Relaxed structures: Pm-3m BaSnO3(110) on Cm ScAl3N4(010) [wurtzite (11-20)]

5 cells of BaSnO3(110) on 2 of ScAl3N4(010), with [1-10] along [001]; the film is strained by −1.9% and −4.1% in the plane and +2.1% along its normal. The learned potential PET-MAD placed the film on the substrate, for up to three pairs of terminations. DFT then relaxed up to 6 Å on each side of the interface, with the rest of the substrate held and the rest of the film rigid, and the same atoms of each slab alone.

The interface (72 Al, 35 Ba, 96 N, 105 O, 24 Sc and 35 Sn atoms), relaxed in r2SCAN+rVV10:
367
Lattice="5.592 0 0 0.0007 20.2223 0 0 0 53.76" pbc="T T F"
Sc 2.716 4.989 7.184
Sc 2.717 15.1 7.184
N 4.553 9.406 7.265
N 4.553 19.517 7.265
N 4.642 4.471 7.468
N 2.779 6.927 7.545
N 4.642 14.582 7.468
N 2.779 17.038 7.545
Al 3.014 0.13 7.635
N 2.857 1.934 7.551
Al 3.014 10.241 7.635
N 2.858 12.045 7.551
Al 4.407 7.66 7.669
Al 4.408 17.771 7.669
Al 4.484 2.709 7.762
Al 4.484 12.82 7.762
N 1.727 4.414 8.879
Sc 0.026 10.06 8.86
N 1.728 14.525 8.879
Sc 0.026 20.172 8.86
Al 1.829 2.548 9.005
Al 5.574 5.096 8.958
N 0.002 7.06 9.013
Al 1.869 7.601 9.001
N 2.005 9.515 8.998
Al 1.83 12.659 9.005
Al 5.574 15.207 8.958
N 0.002 17.171 9.013
Al 1.869 17.712 9.001
N 2.005 19.626 8.998
N 0.006 2.033 9.056
N 0.006 12.145 9.056
Sc 2.772 5.04 10.537
N 4.581 9.48 10.537
Sc 2.773 15.152 10.537
N 4.581 19.592 10.537
Al 2.841 0.035 10.605
N 2.82 2.008 10.61
Al 4.686 2.615 10.646
N 4.776 4.523 10.602
N 2.784 7.117 10.625
Al 4.636 7.603 10.63
Al 2.841 10.146 10.605
N 2.82 12.119 10.61
Al 4.686 12.726 10.646
N 4.776 14.634 10.602
N 2.784 17.228 10.625
Al 4.636 17.714 10.63
Sc 0.001 -0.002 12.191
N 0.002 2.079 12.191
Al 1.863 2.544 12.191
N 1.758 4.414 12.191
Al 0.037 5.108 12.191
N 0.039 7.068 12.191
Al 1.907 7.681 12.191
N 1.998 9.583 12.191
Sc 0.002 10.11 12.191
N 0.003 12.19 12.191
Al 1.863 12.656 12.191
N 1.758 14.525 12.191
Al 0.037 15.219 12.191
N 0.04 17.179 12.191
Al 1.907 17.792 12.191
N 1.998 19.694 12.191
Al 2.833 0.052 13.791
N 2.835 2.012 13.791
Al 4.702 2.625 13.791
N 4.794 4.527 13.791
Sc 2.797 5.054 13.791
N 2.799 7.134 13.791
Al 4.659 7.6 13.791
N 4.554 9.47 13.791
Al 2.833 10.163 13.791
N 2.835 12.123 13.791
Al 4.703 12.736 13.791
N 4.794 14.639 13.791
Sc 2.798 15.165 13.791
N 2.799 17.245 13.791
Al 4.659 17.711 13.791
N 4.555 19.581 13.791
Sc 0.001 -0.002 15.392
N 0.002 2.079 15.392
Al 1.863 2.544 15.392
N 1.758 4.414 15.392
Al 0.037 5.108 15.392
N 0.039 7.068 15.392
Al 1.907 7.681 15.392
N 1.998 9.583 15.392
Sc 0.002 10.11 15.392
N 0.003 12.19 15.392
Al 1.863 12.656 15.392
N 1.758 14.525 15.392
Al 0.037 15.219 15.392
N 0.04 17.179 15.392
Al 1.907 17.792 15.392
N 1.998 19.694 15.392
Al 2.833 0.052 16.993
N 2.835 2.012 16.993
Al 4.702 2.625 16.993
N 4.794 4.527 16.993
Sc 2.797 5.054 16.993
N 2.799 7.134 16.993
Al 4.659 7.6 16.993
N 4.554 9.47 16.993
Al 2.833 10.163 16.993
N 2.835 12.123 16.993
Al 4.703 12.736 16.993
N 4.794 14.639 16.993
Sc 2.798 15.165 16.993
N 2.799 17.245 16.993
Al 4.659 17.711 16.993
N 4.555 19.581 16.993
Sc 0.001 -0.002 18.594
N 0.002 2.079 18.594
Al 1.863 2.544 18.594
N 1.758 4.414 18.594
Al 0.037 5.108 18.594
N 0.039 7.068 18.594
Al 1.907 7.681 18.594
N 1.998 9.583 18.594
Sc 0.002 10.11 18.594
N 0.003 12.19 18.594
Al 1.863 12.656 18.594
N 1.758 14.525 18.594
Al 0.037 15.219 18.594
N 0.04 17.179 18.594
Al 1.907 17.792 18.594
N 1.998 19.694 18.594
Al 4.639 17.722 20.14
Al 2.81 0.059 20.2
N 2.814 2.031 20.206
Al 4.688 2.644 20.167
N 4.779 4.551 20.197
N 2.797 7.111 20.177
Al 4.659 7.582 20.204
N 4.558 9.47 20.21
Al 2.827 10.16 20.214
N 2.829 12.13 20.209
Al 4.7 12.711 20.174
N 4.784 14.609 20.16
Sc 2.798 15.129 20.217
N 2.801 17.206 20.164
N 4.53 19.589 20.171
Sc 2.764 5.028 20.29
N 5.574 2.075 21.71
Al 0.041 15.23 21.709
N 0.035 17.141 21.666
Al 1.866 17.745 21.726
Sc 5.554 0.02 21.778
Al 1.826 2.544 21.811
Al 0.011 5.091 21.837
N 0.051 7.073 21.803
Al 1.932 7.66 21.78
N 1.992 9.608 21.834
N 5.591 12.16 21.751
Al 1.849 12.644 21.809
N 1.926 19.633 21.771
Sc 5.558 10.055 21.856
N 1.759 14.524 21.859
N 1.77 4.422 22.003
Al 4.619 17.624 23.212
N 4.431 19.448 23.228
Al 4.647 2.464 23.346
N 4.68 4.383 23.338
N 2.86 7.066 23.302
Al 4.739 12.836 23.309
N 4.759 14.734 23.285
N 2.78 17.142 23.311
N 2.796 1.871 23.36
Al 2.772 20.174 23.366
Al 4.701 7.534 23.482
N 4.499 9.45 23.508
Al 2.773 10.191 23.5
N 2.879 12.248 23.469
Sc 2.761 15.125 23.498
Sc 2.725 5.003 23.737
N 0 1.568 24.659
N 0.053 17.292 24.744
Al 1.689 2.155 24.844
Al 1.883 7.702 24.796
N 0.145 12.401 24.762
Al 5.537 4.835 24.911
N 0.266 6.721 24.87
Al 5.474 15.444 24.851
Al 1.857 17.643 24.856
Sc 5.454 19.779 24.884
N 1.765 9.607 25.013
Sc 5.487 10.442 24.959
Al 1.842 12.899 24.963
N 1.972 19.503 25.039
N 1.611 14.828 25.304
N 1.581 3.966 25.402
O 3.139 7.133 25.948
O 4.385 4.021 26.11
O 4.339 15.192 26.205
O 4.357 10.781 26.549
O 2.435 1.581 26.633
O 4.456 19.574 26.573
O 2.406 12.837 26.739
O 2.38 17.355 26.7
Sn 2.695 3.564 27.13
Sn 2.55 15.295 27.12
Sn 2.566 19.6 27.052
Ba 5.343 1.541 27.447
Ba 5.272 13.137 27.42
Sn 2.638 10.996 27.462
Ba 5.247 17.384 27.544
Ba 5.415 9.009 27.748
Sn 2.598 7.195 27.77
Ba 5.45 5.275 27.893
O 2.524 5.273 28.047
O 2.477 9.142 28.016
O 1.184 19.566 28.582
O 1.155 15.245 28.702
O 3.918 3.148 28.931
O 1.081 11.294 28.86
O 3.825 15.333 28.931
O 1.177 3.177 28.973
O 4.07 7.231 29.08
O 3.802 11.403 29.135
O 3.805 19.346 29.103
O 1.208 7.21 29.197
Ba 2.552 1.189 30.407
Sn 5.349 15.321 30.387
O 5.449 17.349 30.374
Sn 5.331 19.398 30.417
O 5.377 1.161 30.502
Sn 5.356 3.172 30.455
O 5.351 9.277 30.504
Sn 5.345 11.302 30.451
Ba 2.545 13.338 30.474
O 5.382 13.33 30.479
Ba 2.57 17.374 30.455
Ba 2.558 5.125 30.601
O 5.331 5.198 30.589
Sn 5.363 7.234 30.59
Ba 2.557 9.305 30.616
O 1.16 3.196 31.964
O 3.956 3.196 31.964
O 1.16 7.24 31.964
O 3.956 7.24 31.964
O 1.16 11.285 31.964
O 3.956 11.285 31.964
O 1.16 15.329 31.964
O 3.956 15.329 31.964
O 1.16 19.374 31.964
O 3.956 19.374 31.964
O 2.558 1.173 33.452
Ba 5.354 1.173 33.452
Sn 2.558 3.196 33.452
O 2.558 5.218 33.452
Ba 5.354 5.218 33.452
Sn 2.558 7.24 33.452
O 2.558 9.262 33.452
Ba 5.354 9.262 33.452
Sn 2.558 11.285 33.452
O 2.558 13.307 33.452
Ba 5.354 13.307 33.452
Sn 2.558 15.329 33.452
O 2.558 17.351 33.452
Ba 5.354 17.351 33.452
Sn 2.558 19.374 33.452
O 1.16 3.196 34.94
O 3.956 3.196 34.94
O 1.16 7.24 34.94
O 3.956 7.24 34.94
O 1.16 11.285 34.94
O 3.956 11.285 34.94
O 1.16 15.329 34.94
O 3.956 15.329 34.94
O 1.16 19.374 34.94
O 3.956 19.374 34.94
Ba 2.558 1.173 36.428
O 5.354 1.173 36.428
Sn 5.354 3.196 36.428
Ba 2.558 5.218 36.428
O 5.354 5.218 36.428
Sn 5.354 7.24 36.428
Ba 2.558 9.262 36.428
O 5.354 9.262 36.428
Sn 5.354 11.285 36.428
Ba 2.558 13.307 36.428
O 5.354 13.307 36.428
Sn 5.354 15.329 36.428
Ba 2.558 17.351 36.428
O 5.354 17.351 36.428
Sn 5.354 19.374 36.428
O 1.16 3.196 37.916
O 3.956 3.196 37.916
O 1.16 7.24 37.916
O 3.956 7.24 37.916
O 1.16 11.285 37.916
O 3.956 11.285 37.916
O 1.16 15.329 37.916
O 3.956 15.329 37.916
O 1.16 19.374 37.916
O 3.956 19.374 37.916
O 2.558 1.173 39.403
Ba 5.354 1.173 39.403
Sn 2.558 3.196 39.403
O 2.558 5.218 39.403
Ba 5.354 5.218 39.403
Sn 2.558 7.24 39.403
O 2.558 9.262 39.403
Ba 5.354 9.262 39.403
Sn 2.558 11.285 39.403
O 2.558 13.307 39.403
Ba 5.354 13.307 39.403
Sn 2.558 15.329 39.403
O 2.558 17.351 39.403
Ba 5.354 17.351 39.403
Sn 2.558 19.374 39.403
O 1.16 3.196 40.891
O 3.956 3.196 40.891
O 1.16 7.24 40.891
O 3.956 7.24 40.891
O 1.16 11.285 40.891
O 3.956 11.285 40.891
O 1.16 15.329 40.891
O 3.956 15.329 40.891
O 1.16 19.374 40.891
O 3.956 19.374 40.891
Ba 2.538 1.171 42.324
Ba 2.538 5.216 42.324
Ba 2.539 9.26 42.324
Ba 2.539 13.305 42.324
Ba 2.539 17.349 42.324
O 5.364 1.174 42.374
Sn 5.352 3.195 42.392
O 5.364 5.218 42.374
Sn 5.352 7.239 42.392
O 5.364 9.262 42.374
Sn 5.352 11.284 42.392
O 5.364 13.307 42.374
Sn 5.352 15.328 42.392
O 5.364 17.351 42.374
Sn 5.352 19.373 42.392
O 3.811 3.195 43.691
O 3.811 7.24 43.691
O 3.811 11.284 43.691
O 3.811 15.329 43.691
O 3.811 19.373 43.691
O 1.008 3.196 44.037
O 1.008 7.24 44.037
O 1.008 11.285 44.037
O 1.008 15.329 44.037
O 1.008 19.373 44.037
Sn 2.607 3.195 45.281
Sn 2.607 7.24 45.281
Sn 2.608 11.284 45.281
Sn 2.608 15.329 45.281
Sn 2.608 19.373 45.281
O 2.275 1.173 45.436
O 2.276 5.217 45.436
O 2.276 9.262 45.436
O 2.276 13.306 45.436
O 2.276 17.351 45.436
Ba 5.23 1.172 45.575
Ba 5.23 5.217 45.575
Ba 5.23 9.261 45.575
Ba 5.23 13.306 45.575
Ba 5.23 17.35 45.575
O 4.046 3.195 46.587
O 4.047 7.239 46.587
O 4.047 11.284 46.587
O 4.047 15.328 46.587
O 4.047 19.373 46.587

The strained slab of Pm-3m BaSnO3(110) alone (35 Ba, 105 O and 35 Sn atoms), relaxed in r2SCAN+rVV10:
175
Lattice="5.592 0 0 0.0007 20.2223 0 0 0 33.6" pbc="T T F"
O 4.062 3.216 6.659
O 4.062 7.26 6.659
O 4.062 11.305 6.659
O 4.062 15.349 6.659
O 4.062 19.394 6.659
Ba 5.241 1.194 7.662
Ba 5.241 5.238 7.662
Ba 5.241 9.283 7.662
Ba 5.242 13.327 7.662
Ba 5.242 17.372 7.662
O 2.292 1.194 7.807
O 2.293 5.238 7.807
O 2.293 9.283 7.807
O 2.293 13.327 7.807
O 2.293 17.372 7.807
Sn 2.616 3.216 7.947
Sn 2.616 7.26 7.947
Sn 2.616 11.305 7.947
Sn 2.616 15.349 7.947
Sn 2.616 19.394 7.947
O 1.032 3.216 9.208
O 1.032 7.26 9.208
O 1.033 11.305 9.208
O 1.033 15.349 9.208
O 1.033 19.394 9.208
O 3.826 3.216 9.535
O 3.826 7.261 9.535
O 3.826 11.305 9.535
O 3.826 15.349 9.535
O 3.826 19.394 9.535
Sn 5.359 3.216 10.837
Sn 5.359 7.261 10.837
Sn 5.359 11.305 10.837
Sn 5.359 15.35 10.837
Sn 5.36 19.394 10.837
Ba 2.543 1.194 10.889
O 5.368 1.194 10.863
Ba 2.543 5.238 10.889
O 5.368 5.238 10.863
Ba 2.543 9.283 10.889
O 5.368 9.283 10.863
Ba 2.543 13.327 10.889
O 5.368 13.327 10.863
Ba 2.543 17.372 10.889
O 5.368 17.372 10.863
O 1.164 3.216 12.337
O 3.96 3.216 12.337
O 1.164 7.261 12.337
O 3.96 7.261 12.337
O 1.164 11.305 12.337
O 3.96 11.305 12.337
O 1.164 15.35 12.337
O 3.96 15.35 12.337
O 1.164 19.394 12.337
O 3.961 19.394 12.337
O 2.562 1.194 13.825
Ba 5.358 1.194 13.825
Sn 2.562 3.216 13.825
O 2.562 5.239 13.825
Ba 5.358 5.239 13.825
Sn 2.562 7.261 13.825
O 2.562 9.283 13.825
Ba 5.358 9.283 13.825
Sn 2.562 11.305 13.825
O 2.562 13.328 13.825
Ba 5.358 13.328 13.825
Sn 2.562 15.35 13.825
O 2.562 17.372 13.825
Ba 5.358 17.372 13.825
Sn 2.562 19.394 13.825
O 1.164 3.216 15.313
O 3.96 3.216 15.313
O 1.164 7.261 15.313
O 3.96 7.261 15.313
O 1.164 11.305 15.313
O 3.96 11.305 15.313
O 1.164 15.35 15.313
O 3.96 15.35 15.313
O 1.164 19.394 15.313
O 3.961 19.394 15.313
Ba 2.562 1.194 16.8
O 5.358 1.194 16.8
Sn 5.358 3.216 16.8
Ba 2.562 5.239 16.8
O 5.358 5.239 16.8
Sn 5.358 7.261 16.8
Ba 2.562 9.283 16.8
O 5.358 9.283 16.8
Sn 5.358 11.305 16.8
Ba 2.562 13.328 16.8
O 5.358 13.328 16.8
Sn 5.358 15.35 16.8
Ba 2.562 17.372 16.8
O 5.358 17.372 16.8
Sn 5.358 19.394 16.8
O 1.164 3.216 18.288
O 3.96 3.216 18.288
O 1.164 7.261 18.288
O 3.96 7.261 18.288
O 1.164 11.305 18.288
O 3.96 11.305 18.288
O 1.164 15.35 18.288
O 3.96 15.35 18.288
O 1.164 19.394 18.288
O 3.961 19.394 18.288
O 2.562 1.194 19.776
Ba 5.358 1.194 19.776
Sn 2.562 3.216 19.776
O 2.562 5.239 19.776
Ba 5.358 5.239 19.776
Sn 2.562 7.261 19.776
O 2.562 9.283 19.776
Ba 5.358 9.283 19.776
Sn 2.562 11.305 19.776
O 2.562 13.328 19.776
Ba 5.358 13.328 19.776
Sn 2.562 15.35 19.776
O 2.562 17.372 19.776
Ba 5.358 17.372 19.776
Sn 2.562 19.394 19.776
O 1.164 3.216 21.264
O 3.96 3.216 21.264
O 1.164 7.261 21.264
O 3.96 7.261 21.264
O 1.164 11.305 21.264
O 3.96 11.305 21.264
O 1.164 15.35 21.264
O 3.96 15.35 21.264
O 1.164 19.394 21.264
O 3.961 19.394 21.264
Ba 2.543 1.192 22.697
O 5.368 1.194 22.747
Ba 2.543 5.236 22.697
O 5.368 5.239 22.747
Ba 2.543 9.281 22.697
O 5.368 9.283 22.747
Ba 2.543 13.325 22.697
O 5.369 13.328 22.747
Ba 2.543 17.37 22.697
O 5.369 17.372 22.747
Sn 5.356 3.216 22.765
Sn 5.356 7.26 22.765
Sn 5.356 11.305 22.765
Sn 5.356 15.349 22.765
Sn 5.356 19.393 22.765
O 3.815 3.216 24.064
O 3.815 7.26 24.064
O 3.815 11.305 24.064
O 3.815 15.349 24.064
O 3.816 19.394 24.064
O 1.012 3.216 24.41
O 1.012 7.261 24.41
O 1.012 11.305 24.41
O 1.013 15.35 24.41
O 1.013 19.394 24.41
Sn 2.612 3.216 25.654
Sn 2.612 7.26 25.654
Sn 2.612 11.305 25.654
Sn 2.612 15.349 25.654
Sn 2.612 19.394 25.654
O 2.28 1.193 25.809
O 2.28 5.238 25.809
O 2.28 9.282 25.809
O 2.28 13.327 25.809
O 2.28 17.371 25.809
Ba 5.234 1.193 25.948
Ba 5.234 5.237 25.948
Ba 5.234 9.282 25.948
Ba 5.234 13.326 25.948
Ba 5.235 17.371 25.948
O 4.051 3.216 26.959
O 4.051 7.26 26.959
O 4.051 11.304 26.959
O 4.051 15.349 26.959
O 4.051 19.393 26.959
